Relaxed structures from a DFT study of Al(N(CH3)2)Cp adsorbed on Al-terminated θ-CuAl2(001)

They can include metastable forms and reference structures, such as a clean host or a free molecule. Learned potentials proposed many of the starting structures, and made any amorphous part.

A slab (Al65C7Cu24H11N), relaxed in rev-vdW-DF2 with the first 48 atoms held:
108
Lattice="12.0884 0 0 0 12.0884 0 0 0 25" pbc="T T F"
Al 3.979 0.957 6
Al 10.023 0.957 6
Al 0.957 2.065 6
Al 7.001 2.065 6
Al 5.088 3.979 6
Al 11.132 3.979 6
Al 2.065 5.088 6
Al 8.11 5.088 6
Al 3.979 7.001 6
Al 10.023 7.001 6
Al 0.957 8.11 6
Al 7.001 8.11 6
Al 5.088 10.023 6
Al 11.132 10.023 6
Al 2.065 11.132 6
Al 8.11 11.132 6
Cu 0 0 7.218
Cu 6.044 0 7.218
Cu 3.022 3.022 7.218
Cu 9.066 3.022 7.218
Cu 0 6.044 7.218
Cu 6.044 6.044 7.218
Cu 3.022 9.066 7.218
Cu 9.066 9.066 7.218
Al 2.065 0.957 8.435
Al 8.11 0.957 8.435
Al 5.088 2.065 8.435
Al 11.132 2.065 8.435
Al 0.957 3.979 8.435
Al 7.001 3.979 8.435
Al 3.979 5.088 8.435
Al 10.023 5.088 8.435
Al 2.065 7.001 8.435
Al 8.11 7.001 8.435
Al 5.088 8.11 8.435
Al 11.132 8.11 8.435
Al 0.957 10.023 8.435
Al 7.001 10.023 8.435
Al 3.979 11.132 8.435
Al 10.023 11.132 8.435
Cu 0 0 9.653
Cu 6.044 0 9.653
Cu 3.022 3.022 9.653
Cu 9.066 3.022 9.653
Cu 0 6.044 9.653
Cu 6.044 6.044 9.653
Cu 3.022 9.066 9.653
Cu 9.066 9.066 9.653
Al 9.998 0.941 10.827
Al 3.969 0.959 10.803
Al 0.968 2.076 10.814
Al 6.975 2.088 10.76
Al 11.172 3.958 10.791
Al 2.112 5.115 10.803
Al 9.999 6.981 10.793
Al 0.945 8.121 10.801
Al 5.112 10.001 10.834
Al 11.14 10.007 10.808
Al 8.101 11.133 10.803
Al 2.064 11.158 10.813
Al 5.1 4.006 10.858
Al 8.086 5.058 10.901
Al 4.008 6.999 10.857
Al 6.998 8.131 10.87
Cu 0 0.001 12.123
Cu 9.121 3.022 12.133
Cu 3.057 3.051 12.118
Cu 0.052 6.051 12.091
Cu 2.989 9.103 12.101
Cu 9.063 9.104 12.116
Cu 6.032 12.051 12.09
Cu 6.108 6.047 12.216
Al 5.169 2.099 13.01
Al 10.087 5.124 13.041
Al 3.858 11.263 13.036
Al 8.06 1.02 13.114
Al 11.242 2.129 13.084
Al 0.996 3.996 13.111
Al 2.13 6.972 13.068
Al 8.282 7.012 13.123
Al 11.117 8.079 13.128
Al 5.071 8.264 13.088
Al 0.869 9.957 13.091
Al 10.01 11.228 13.074
Al 2.032 1.023 13.159
Al 3.966 5.058 13.276
Al 7.154 3.763 13.375
Al 7.385 10.414 13.401
Al 6.114 5.936 14.695
C 5.511 8.742 15.036
C 6.632 9.826 15.186
N 7.047 4.325 15.323
H 4.544 9.132 15.401
H 8.953 5.248 15.555
H 6.245 10.775 15.61
H 5.209 3.293 15.668
C 5.969 7.526 15.904
C 6.191 3.432 16.142
H 8.877 3.543 16.099
C 8.323 4.499 16.054
C 7.644 9.191 16.072
H 6.661 2.439 16.262
H 8.571 9.69 16.365
C 7.291 7.949 16.461
H 5.24 7.278 16.7
H 6.039 3.87 17.145
H 8.132 4.835 17.088
H 7.892 7.319 17.12

A slab (Al65C7Cu24H11N), relaxed in rev-vdW-DF2 with the first 48 atoms held:
108
Lattice="12.0884 0 0 0 12.0884 0 0 0 25" pbc="T T F"
Al 3.979 0.957 6
Al 10.023 0.957 6
Al 0.957 2.065 6
Al 7.001 2.065 6
Al 5.088 3.979 6
Al 11.132 3.979 6
Al 2.065 5.088 6
Al 8.11 5.088 6
Al 3.979 7.001 6
Al 10.023 7.001 6
Al 0.957 8.11 6
Al 7.001 8.11 6
Al 5.088 10.023 6
Al 11.132 10.023 6
Al 2.065 11.132 6
Al 8.11 11.132 6
Cu 0 0 7.218
Cu 6.044 0 7.218
Cu 3.022 3.022 7.218
Cu 9.066 3.022 7.218
Cu 0 6.044 7.218
Cu 6.044 6.044 7.218
Cu 3.022 9.066 7.218
Cu 9.066 9.066 7.218
Al 2.065 0.957 8.435
Al 8.11 0.957 8.435
Al 5.088 2.065 8.435
Al 11.132 2.065 8.435
Al 0.957 3.979 8.435
Al 7.001 3.979 8.435
Al 3.979 5.088 8.435
Al 10.023 5.088 8.435
Al 2.065 7.001 8.435
Al 8.11 7.001 8.435
Al 5.088 8.11 8.435
Al 11.132 8.11 8.435
Al 0.957 10.023 8.435
Al 7.001 10.023 8.435
Al 3.979 11.132 8.435
Al 10.023 11.132 8.435
Cu 0 0 9.653
Cu 6.044 0 9.653
Cu 3.022 3.022 9.653
Cu 9.066 3.022 9.653
Cu 0 6.044 9.653
Cu 6.044 6.044 9.653
Cu 3.022 9.066 9.653
Cu 9.066 9.066 9.653
Al 3.939 0.928 10.808
Al 10.008 0.944 10.823
Al 0.944 2.085 10.791
Al 6.983 2.082 10.821
Al 5.089 3.98 10.844
Al 11.15 3.979 10.802
Al 2.07 5.113 10.802
Al 8.139 5.126 10.8
Al 3.951 6.998 10.807
Al 10.062 7.039 10.844
Al 6.987 8.127 10.797
Al 5.087 10.005 10.809
Al 2.029 11.097 10.831
Al 8.119 11.138 10.824
Al 0.953 8.11 10.936
Al 11.167 9.992 10.866
Cu 12.068 0.023 12.106
Cu 3.037 3.034 12.116
Cu 9.063 3.023 12.118
Cu 6.028 6.039 12.119
Cu 0.015 6.068 12.147
Cu 9.074 9.081 12.127
Cu 6.03 12.085 12.121
Cu 2.983 9.044 12.155
Al 8.151 0.899 13.091
Al 2.069 1 13.103
Al 5.128 2.099 13.1
Al 11.18 2.14 13.088
Al 0.971 3.982 13.106
Al 6.976 3.952 13.103
Al 9.973 5.083 13.083
Al 3.832 5.231 13.055
Al 8.069 6.985 13.101
Al 5.104 8.129 13.091
Al 6.959 9.996 13.111
Al 3.95 11.179 13.081
Al 10.021 11.153 13.156
Al 1.97 7.072 13.43
Al 10.723 7.758 13.447
Al 1.23 10.418 13.39
Al 0.202 8.885 15.176
N 1.583 7.476 15.372
H 0.155 5.915 15.599
H 3.169 8.878 15.604
H 10.354 0.377 15.918
H 3.607 7.186 16.004
H 1.827 5.462 16.056
C 1.078 6.274 16.078
C 2.807 7.946 16.065
H 9.54 9.94 16.288
C 10.959 11.652 16.319
C 10.533 10.337 16.492
H 0.825 0.579 16.724
C 0.218 11.763 16.765
C 11.647 9.569 17.027
H 0.859 6.51 17.134
H 2.597 8.138 17.131
C 0.639 10.522 17.224
H 11.508 8.673 17.642
H 1.61 10.292 17.659

A slab (Al65C7Cu24H11N), relaxed in rev-vdW-DF2 with the first 48 atoms held:
108
Lattice="12.0884 0 0 0 12.0884 0 0 0 25" pbc="T T F"
Al 3.979 0.957 6
Al 10.023 0.957 6
Al 0.957 2.065 6
Al 7.001 2.065 6
Al 5.088 3.979 6
Al 11.132 3.979 6
Al 2.065 5.088 6
Al 8.11 5.088 6
Al 3.979 7.001 6
Al 10.023 7.001 6
Al 0.957 8.11 6
Al 7.001 8.11 6
Al 5.088 10.023 6
Al 11.132 10.023 6
Al 2.065 11.132 6
Al 8.11 11.132 6
Cu 0 0 7.218
Cu 6.044 0 7.218
Cu 3.022 3.022 7.218
Cu 9.066 3.022 7.218
Cu 0 6.044 7.218
Cu 6.044 6.044 7.218
Cu 3.022 9.066 7.218
Cu 9.066 9.066 7.218
Al 2.065 0.957 8.435
Al 8.11 0.957 8.435
Al 5.088 2.065 8.435
Al 11.132 2.065 8.435
Al 0.957 3.979 8.435
Al 7.001 3.979 8.435
Al 3.979 5.088 8.435
Al 10.023 5.088 8.435
Al 2.065 7.001 8.435
Al 8.11 7.001 8.435
Al 5.088 8.11 8.435
Al 11.132 8.11 8.435
Al 0.957 10.023 8.435
Al 7.001 10.023 8.435
Al 3.979 11.132 8.435
Al 10.023 11.132 8.435
Cu 0 0 9.653
Cu 6.044 0 9.653
Cu 3.022 3.022 9.653
Cu 9.066 3.022 9.653
Cu 0 6.044 9.653
Cu 6.044 6.044 9.653
Cu 3.022 9.066 9.653
Cu 9.066 9.066 9.653
Al 10.002 6.959 10.747
Al 3.966 0.952 10.801
Al 0.9 2.115 10.782
Al 7.025 2.057 10.809
Al 5.122 3.953 10.779
Al 2.073 5.078 10.832
Al 3.966 6.978 10.805
Al 0.93 8.122 10.827
Al 6.983 8.132 10.803
Al 5.074 10.019 10.81
Al 11.125 10.023 10.781
Al 2.08 11.149 10.801
Al 11.055 3.996 10.932
Al 8.12 5.024 10.899
Al 8.157 11.194 10.863
Al 10.027 0.997 10.976
Cu 0.024 -0.001 12.072
Cu 3.011 3.038 12.1
Cu 0.069 6.053 12.124
Cu 6.086 6.075 12.114
Cu 2.985 9.079 12.117
Cu 9.037 9.108 12.109
Cu 6.022 12.079 12.104
Cu 9.024 3.013 12.343
Al 8.316 6.896 12.933
Al 5.117 2.151 13.012
Al 6.866 9.921 13.03
Al 2.08 0.964 13.088
Al 0.867 3.853 13.066
Al 4.026 5.078 13.114
Al 2.182 6.946 13.092
Al 5.021 8.091 13.137
Al 11.082 8.082 13.108
Al 0.882 9.963 13.064
Al 3.914 11.169 13.111
Al 10.223 10.95 13.213
Al 7.759 1.142 13.351
Al 11.184 1.915 13.399
Al 6.841 4.136 13.375
Al 10.333 5.146 13.422
Al 9.055 3.49 14.865
C 9.822 11.863 14.966
C 8.388 0.336 15.175
C 10.708 1.033 15.216
N 7.323 4.319 15.371
H 7.613 11.687 15.435
H 8.295 6.217 15.496
H 11.706 0.792 15.618
H 6.072 2.63 15.771
H 6.531 6.255 15.811
H 10.018 11.112 15.766
C 7.46 5.675 15.96
H 5.345 4.208 16.146
C 8.577 1.401 16.165
C 9.89 1.857 16.164
C 6.285 3.629 16.172
H 7.794 1.77 16.827
H 10.316 2.506 16.935
H 7.657 5.602 17.044
H 6.6 3.544 17.228

A slab (Al65C7Cu24H11N), relaxed in rev-vdW-DF2 with the first 48 atoms held:
108
Lattice="12.0884 0 0 0 12.0884 0 0 0 25" pbc="T T F"
Al 3.979 0.957 6
Al 10.023 0.957 6
Al 0.957 2.065 6
Al 7.001 2.065 6
Al 5.088 3.979 6
Al 11.132 3.979 6
Al 2.065 5.088 6
Al 8.11 5.088 6
Al 3.979 7.001 6
Al 10.023 7.001 6
Al 0.957 8.11 6
Al 7.001 8.11 6
Al 5.088 10.023 6
Al 11.132 10.023 6
Al 2.065 11.132 6
Al 8.11 11.132 6
Cu 0 0 7.218
Cu 6.044 0 7.218
Cu 3.022 3.022 7.218
Cu 9.066 3.022 7.218
Cu 0 6.044 7.218
Cu 6.044 6.044 7.218
Cu 3.022 9.066 7.218
Cu 9.066 9.066 7.218
Al 2.065 0.957 8.435
Al 8.11 0.957 8.435
Al 5.088 2.065 8.435
Al 11.132 2.065 8.435
Al 0.957 3.979 8.435
Al 7.001 3.979 8.435
Al 3.979 5.088 8.435
Al 10.023 5.088 8.435
Al 2.065 7.001 8.435
Al 8.11 7.001 8.435
Al 5.088 8.11 8.435
Al 11.132 8.11 8.435
Al 0.957 10.023 8.435
Al 7.001 10.023 8.435
Al 3.979 11.132 8.435
Al 10.023 11.132 8.435
Cu 0 0 9.653
Cu 6.044 0 9.653
Cu 3.022 3.022 9.653
Cu 9.066 3.022 9.653
Cu 0 6.044 9.653
Cu 6.044 6.044 9.653
Cu 3.022 9.066 9.653
Cu 9.066 9.066 9.653
Al 3.974 0.931 10.801
Al 9.994 0.918 10.801
Al 0.955 2.064 10.844
Al 6.983 2.065 10.802
Al 5.1 3.959 10.79
Al 11.149 3.963 10.822
Al 2.105 5.117 10.807
Al 8.124 5.1 10.823
Al 4.016 7.037 10.832
Al 10.013 6.994 10.824
Al 0.958 8.127 10.809
Al 11.145 10.006 10.797
Al 2.094 11.134 10.807
Al 8.072 11.093 10.843
Al 6.965 8.14 10.866
Al 5.091 10.022 10.936
Cu 0.017 0.005 12.12
Cu 3.007 3.01 12.116
Cu 9.069 3.021 12.119
Cu 0.013 6.047 12.121
Cu 6.063 6.021 12.106
Cu 9.059 9.051 12.127
Cu 6.03 12.064 12.146
Cu 3.061 9.089 12.156
Al 2.215 0.811 13.055
Al 8.161 0.958 13.082
Al 5.072 2.06 13.107
Al 11.157 2.092 13.103
Al 0.916 3.945 13.1
Al 6.95 3.902 13.087
Al 3.974 5.042 13.103
Al 9.981 5.143 13.093
Al 2.092 6.954 13.081
Al 11.175 8.137 13.11
Al 0.941 10.005 13.091
Al 10.064 11.146 13.101
Al 8.111 6.978 13.154
Al 4.808 7.709 13.396
Al 7.406 10.37 13.444
Al 4.079 11.059 13.432
Al 5.843 9.241 15.177
N 4.466 10.655 15.375
H 5.904 0.12 15.599
H 2.873 9.263 15.612
H 7.634 5.582 15.914
H 2.44 10.961 15.992
H 4.235 0.584 16.057
C 3.237 10.197 16.065
C 4.979 11.855 16.079
H 8.593 8.067 16.224
C 7.087 6.432 16.322
C 7.585 7.726 16.458
H 5.094 5.529 16.798
C 5.749 6.399 16.807
C 6.53 8.56 17.014
H 3.439 10.016 17.134
H 5.198 11.62 17.136
C 5.407 7.668 17.258
H 6.733 9.457 17.607
H 4.465 7.954 17.72

A slab (Al65C7Cu24H11N), relaxed in rev-vdW-DF2 with the first 48 atoms held:
108
Lattice="12.0884 0 0 0 12.0884 0 0 0 25" pbc="T T F"
Al 3.979 0.957 6
Al 10.023 0.957 6
Al 0.957 2.065 6
Al 7.001 2.065 6
Al 5.088 3.979 6
Al 11.132 3.979 6
Al 2.065 5.088 6
Al 8.11 5.088 6
Al 3.979 7.001 6
Al 10.023 7.001 6
Al 0.957 8.11 6
Al 7.001 8.11 6
Al 5.088 10.023 6
Al 11.132 10.023 6
Al 2.065 11.132 6
Al 8.11 11.132 6
Cu 0 0 7.218
Cu 6.044 0 7.218
Cu 3.022 3.022 7.218
Cu 9.066 3.022 7.218
Cu 0 6.044 7.218
Cu 6.044 6.044 7.218
Cu 3.022 9.066 7.218
Cu 9.066 9.066 7.218
Al 2.065 0.957 8.435
Al 8.11 0.957 8.435
Al 5.088 2.065 8.435
Al 11.132 2.065 8.435
Al 0.957 3.979 8.435
Al 7.001 3.979 8.435
Al 3.979 5.088 8.435
Al 10.023 5.088 8.435
Al 2.065 7.001 8.435
Al 8.11 7.001 8.435
Al 5.088 8.11 8.435
Al 11.132 8.11 8.435
Al 0.957 10.023 8.435
Al 7.001 10.023 8.435
Al 3.979 11.132 8.435
Al 10.023 11.132 8.435
Cu 0 0 9.653
Cu 6.044 0 9.653
Cu 3.022 3.022 9.653
Cu 9.066 3.022 9.653
Cu 0 6.044 9.653
Cu 6.044 6.044 9.653
Cu 3.022 9.066 9.653
Cu 9.066 9.066 9.653
Al 3.976 0.929 10.807
Al 9.994 0.918 10.808
Al 0.958 2.067 10.844
Al 6.983 2.064 10.809
Al 5.105 3.965 10.797
Al 11.148 3.961 10.822
Al 2.104 5.117 10.801
Al 8.116 5.097 10.824
Al 4.018 7.04 10.845
Al 10.01 6.986 10.823
Al 0.958 8.128 10.802
Al 11.152 10.011 10.79
Al 2.091 11.136 10.801
Al 8.075 11.096 10.83
Al 6.97 8.145 10.866
Al 5.089 10.019 10.936
Cu 0.013 0.015 12.116
Cu 3.017 3.005 12.119
Cu 9.064 3.009 12.121
Cu 0.001 6.042 12.119
Cu 6.059 6.051 12.127
Cu 9.091 9.046 12.105
Cu 3.048 9.08 12.147
Cu 6.022 12.05 12.155
Al 2.211 0.808 13.055
Al 8.158 0.928 13.081
Al 5.106 2.082 13.092
Al 11.166 2.106 13.1
Al 6.974 3.937 13.111
Al 0.93 3.954 13.103
Al 3.964 5.045 13.101
Al 9.965 5.13 13.092
Al 2.062 6.949 13.083
Al 11.21 8.161 13.086
Al 0.963 10.039 13.108
Al 10.068 11.136 13.102
Al 8.131 7.001 13.156
Al 4.737 7.698 13.449
Al 7.398 10.298 13.389
Al 4.052 11.033 13.432
Al 5.87 9.265 15.173
N 4.458 10.644 15.373
H 5.856 0.145 15.606
H 2.902 9.21 15.601
H 9.503 7.401 15.902
H 4.162 0.58 16.003
C 3.259 10.134 16.08
H 2.445 10.881 16.062
C 4.925 11.87 16.065
H 6.996 6.526 16.264
C 8.675 7.983 16.306
C 7.37 7.527 16.472
H 9.646 9.958 16.728
C 8.756 9.33 16.762
C 6.575 8.62 17.015
H 3.498 9.914 17.136
H 5.115 11.662 17.132
C 7.504 9.72 17.223
H 5.685 8.455 17.631
H 7.253 10.682 17.665
